Relaxed structures: PbMn2I6

One point defect at a time was put into PbMn2I6: I vacancy (next to 1 Mn and 2 Pb); Pb-on-I antisite (next to 1 Mn and 2 Pb). The perfect cell has 36 atoms. Its lattice was held, and the atoms relaxed.

PbMn2I6 (C2/m), spin-polarized, relaxed in r2SCAN+D3(BJ):
{"group": "C2/m", "cell": {"a": 18.358, "b": 4.24, "c": 8.775, "beta": 102.15}, "sites": [["I", "4i", 0.0077, 0.5, 0.2755], ["I", "4i", 0.169, 0, 0.5724], ["I", "4i", 0.1777, 0, 0.1143], ["Mn", "4i", 0.1697, 0.5, 0.3417], ["Pb", "2a", 0, 0, 0]]}

PbMn2I6 (C2/m), spin-polarized, relaxed in rVV10:
{"group": "C2/m", "cell": {"a": 18.168, "b": 4.271, "c": 8.77, "beta": 101.03}, "sites": [["I", "4i", 0.0056, 0.5, 0.279], ["I", "4i", 0.1672, 0, 0.5742], ["I", "4i", 0.1805, 0, 0.1135], ["Mn", "4i", 0.1695, 0.5, 0.3416], ["Pb", "2a", 0, 0, 0]]}

A neutral I vacancy (next to 1 Mn and 2 Pb) in PbMn2I6 (C2/m), 36-atom cell, spin-polarized, relaxed in r2SCAN+D3(BJ):
35
Lattice="9.1689 6.3605 0.4276 6.9251 -2.1202 8.911 2.2438 -8.4807 -8.4834" pbc="T T T"
I 10.931 -4.142 -5.839
I 10.914 0.019 -5.701
Mn 4.565 -6.338 -5.411
I 7.347 -6.458 -4.453
I 7.336 -2.14 -4.544
I 4.069 -4.266 -3.437
I 12.994 -2.12 -3.064
Mn 6.421 -8.488 -2.633
Mn 6.842 -4.25 -2.567
Mn 6.825 -0.002 -2.598
I 9.651 -4.313 -1.931
I 9.619 -0.005 -1.914
I 6.177 -2.136 -0.664
I 6.188 2.145 -0.683
I 6.26 -6.438 -0.641
I 15.409 -4.18 -0.234
Pb 9.338 -10.234 0.243
Pb 9.363 -6.722 0.244
Pb 9.192 -2.193 0.442
Pb 9.198 2.191 0.405
I 3.032 0.032 1.177
I 12.245 -6.399 1.602
I 12.189 -2.127 1.572
I 12.2 2.136 1.572
I 8.735 -4.357 2.677
I 8.709 0.01 2.757
Mn 11.427 4.229 3.431
Mn 11.491 -4.254 3.479
Mn 11.507 0 3.481
I 5.064 -2.031 3.994
I 14.269 0.018 4.355
I 10.974 -2.117 5.445
I 10.973 2.142 5.441
Mn 13.764 2.135 6.311
I 7.412 -4.152 6.539

A neutral I vacancy (next to 1 Mn and 2 Pb) in PbMn2I6 (C2/m), 36-atom cell, spin-polarized, relaxed in rVV10:
35
Lattice="9.0703 6.4063 0.5024 6.9191 -2.1354 9.0042 2.1513 -8.5417 -8.5018" pbc="T T T"
I 10.76 -4.117 -5.771
I 10.715 0.006 -5.634
Mn 4.486 -6.389 -5.427
I 7.244 -2.143 -4.53
I 7.287 -6.501 -4.414
I 3.96 -4.306 -3.416
I 12.853 -2.13 -2.93
Mn 6.743 -4.268 -2.554
Mn 6.721 -0.002 -2.551
Mn 6.395 -8.543 -2.529
I 9.566 -4.329 -1.89
I 9.537 -0.003 -1.868
I 6.127 -6.457 -0.568
I 6.039 -2.149 -0.625
I 6.061 2.157 -0.631
I 15.19 -4.229 -0.081
Pb 9.214 -10.327 0.257
Pb 9.225 -6.761 0.26
Pb 9.076 -2.193 0.52
Pb 9.1 2.198 0.498
I 3.052 0.019 1.198
I 12.15 -6.436 1.687
I 12.103 -2.135 1.669
I 12.13 2.148 1.686
I 8.638 -4.44 2.749
I 8.576 0.013 2.889
Mn 11.365 -4.279 3.587
Mn 11.393 -0.002 3.594
Mn 11.349 4.262 3.564
I 5.104 -2.052 4.067
I 14.177 0.01 4.474
I 10.837 -2.129 5.57
I 10.85 2.156 5.575
Mn 13.662 2.137 6.437
I 7.43 -4.206 6.597

A neutral I vacancy (next to 1 Mn and 2 Pb) in PbMn2I6 (C2/m), 36-atom cell, spin-polarized, relaxed in r2SCAN+rVV10:
35
Lattice="9.1331 6.3457 0.4309 6.9016 -2.1152 8.9046 2.2314 -8.4609 -8.4736" pbc="T T T"
I 10.871 -4.127 -5.832
I 10.86 0.018 -5.695
Mn 4.543 -6.324 -5.405
I 7.309 -2.133 -4.538
I 7.326 -6.439 -4.446
I 4.042 -4.257 -3.431
I 12.941 -2.116 -3.054
Mn 6.405 -8.468 -2.625
Mn 6.814 -4.237 -2.561
Mn 6.798 -0.003 -2.592
I 9.623 -4.298 -1.927
I 9.592 -0.004 -1.91
I 6.143 -2.129 -0.659
I 6.156 2.138 -0.676
I 6.229 -6.419 -0.632
I 15.342 -4.174 -0.222
Pb 9.306 -10.215 0.239
Pb 9.33 -6.704 0.241
Pb 9.154 -2.185 0.445
Pb 9.163 2.184 0.411
I 3.031 0.029 1.177
I 12.206 -6.383 1.604
I 12.147 -2.122 1.573
I 12.16 2.13 1.575
I 8.693 -4.351 2.676
I 8.663 0.01 2.761
Mn 11.387 4.221 3.435
Mn 11.438 -4.244 3.479
Mn 11.461 0 3.483
I 5.059 -2.03 3.993
I 14.222 0.017 4.356
I 10.921 -2.112 5.445
I 10.924 2.138 5.442
Mn 13.714 2.127 6.314
I 7.399 -4.149 6.534

A neutral Pb-on-I antisite (next to 1 Mn and 2 Pb) in PbMn2I6 (C2/m), 36-atom cell, spin-polarized, relaxed in r2SCAN+D3(BJ):
36
Lattice="9.1689 6.3605 0.4276 6.9251 -2.1202 8.911 2.2438 -8.4807 -8.4834" pbc="T T T"
I 10.867 -4.369 -5.633
I 10.857 0.137 -5.547
Mn 4.562 -6.361 -5.373
I 7.349 -6.464 -4.496
I 7.383 -2.143 -4.518
I 4.095 -4.229 -3.401
I 13.082 -2.111 -3.05
Mn 6.633 -8.527 -2.594
Mn 6.858 -4.271 -2.554
Mn 6.896 0.013 -2.581
I 9.671 -4.442 -1.934
I 9.682 0.049 -1.885
I 6.223 -6.429 -0.652
I 6.258 2.175 -0.667
I 6.259 -2.115 -0.646
I 15.189 -4.238 -0.301
Pb 9.263 -6.756 0.335
Pb 9.297 -2.249 0.377
Pb 9.289 2.307 0.363
Pb 18.148 -3.956 0.996
I 2.846 0.027 1.129
I 12.207 -6.418 1.636
I 12.267 -2.117 1.595
I 12.236 2.139 1.557
I 8.764 0.072 2.519
I 8.779 -4.208 2.758
Mn 11.588 0.009 3.44
Mn 11.526 -4.254 3.493
Mn 11.371 4.248 3.462
I 4.95 -2.088 3.865
I 14.339 0.073 4.391
I 11.058 -2.078 5.44
I 10.925 2.044 5.427
Pb 7.456 -0.395 6.09
Mn 13.681 2.17 6.291
I 7.393 -3.69 6.487

A neutral Pb-on-I antisite (next to 1 Mn and 2 Pb) in PbMn2I6 (C2/m), 36-atom cell, spin-polarized, relaxed in rVV10:
36
Lattice="9.0703 6.4063 0.5024 6.9191 -2.1354 9.0042 2.1513 -8.5417 -8.5018" pbc="T T T"
I 10.671 -4.364 -5.582
I 10.673 0.147 -5.501
Mn 4.48 -6.415 -5.352
I 7.28 -2.15 -4.481
I 7.298 -6.529 -4.417
I 3.983 -4.269 -3.355
I 12.894 -2.123 -2.947
Mn 6.561 -8.579 -2.501
Mn 6.751 -4.285 -2.482
Mn 6.78 0.01 -2.531
I 9.586 -4.411 -1.892
I 9.588 0.039 -1.854
I 6.127 -6.459 -0.562
I 6.104 -2.114 -0.582
I 6.121 2.181 -0.605
I 14.996 -4.268 -0.164
Pb 9.229 -6.808 0.336
Pb 9.201 2.329 0.398
Pb 9.174 -2.246 0.468
Pb 8.93 -10.399 0.615
I 2.919 0.028 1.155
I 12.175 -2.13 1.699
I 12.161 2.15 1.662
I 12.166 -6.468 1.765
I 8.625 0.098 2.639
I 8.662 -4.279 2.844
Mn 11.469 0.014 3.537
Mn 11.4 -4.289 3.606
Mn 11.275 4.301 3.574
I 4.958 -2.127 3.926
I 14.231 0.067 4.513
I 10.916 -2.081 5.567
I 10.778 2.053 5.563
Pb 7.419 -0.422 6.059
Mn 13.552 2.16 6.431
I 7.401 -3.779 6.538

A neutral Pb-on-I antisite (next to 1 Mn and 2 Pb) in PbMn2I6 (C2/m), 36-atom cell, spin-polarized, relaxed in r2SCAN+rVV10:
36
Lattice="9.1331 6.3457 0.4309 6.9016 -2.1152 8.9046 2.2314 -8.4609 -8.4736" pbc="T T T"
I 10.811 -4.353 -5.62
I 10.808 0.136 -5.543
Mn 4.541 -6.347 -5.367
I 7.331 -6.452 -4.482
I 7.358 -2.135 -4.509
I 4.069 -4.22 -3.395
I 13.028 -2.106 -3.037
Mn 6.615 -8.508 -2.582
Mn 6.866 0.014 -2.574
Mn 6.832 -4.259 -2.544
I 9.644 -4.423 -1.929
I 9.653 0.053 -1.879
I 6.224 2.168 -0.66
I 6.198 -6.411 -0.64
I 6.222 -2.107 -0.639
I 15.126 -4.23 -0.291
Pb 9.241 -6.749 0.322
Pb 9.258 -2.24 0.382
Pb 9.251 2.308 0.365
Pb 18.085 -3.951 0.994
I 2.848 0.025 1.127
I 12.173 -6.402 1.641
I 12.224 -2.111 1.598
I 12.194 2.132 1.563
I 8.714 0.077 2.525
I 8.733 -4.207 2.752
Mn 11.534 0.008 3.443
Mn 11.477 -4.244 3.494
Mn 11.328 4.239 3.466
I 4.943 -2.083 3.864
I 14.288 0.07 4.391
I 11.002 -2.072 5.44
I 10.873 2.04 5.431
Pb 7.423 -0.402 6.077
Mn 13.629 2.162 6.289
I 7.379 -3.681 6.474
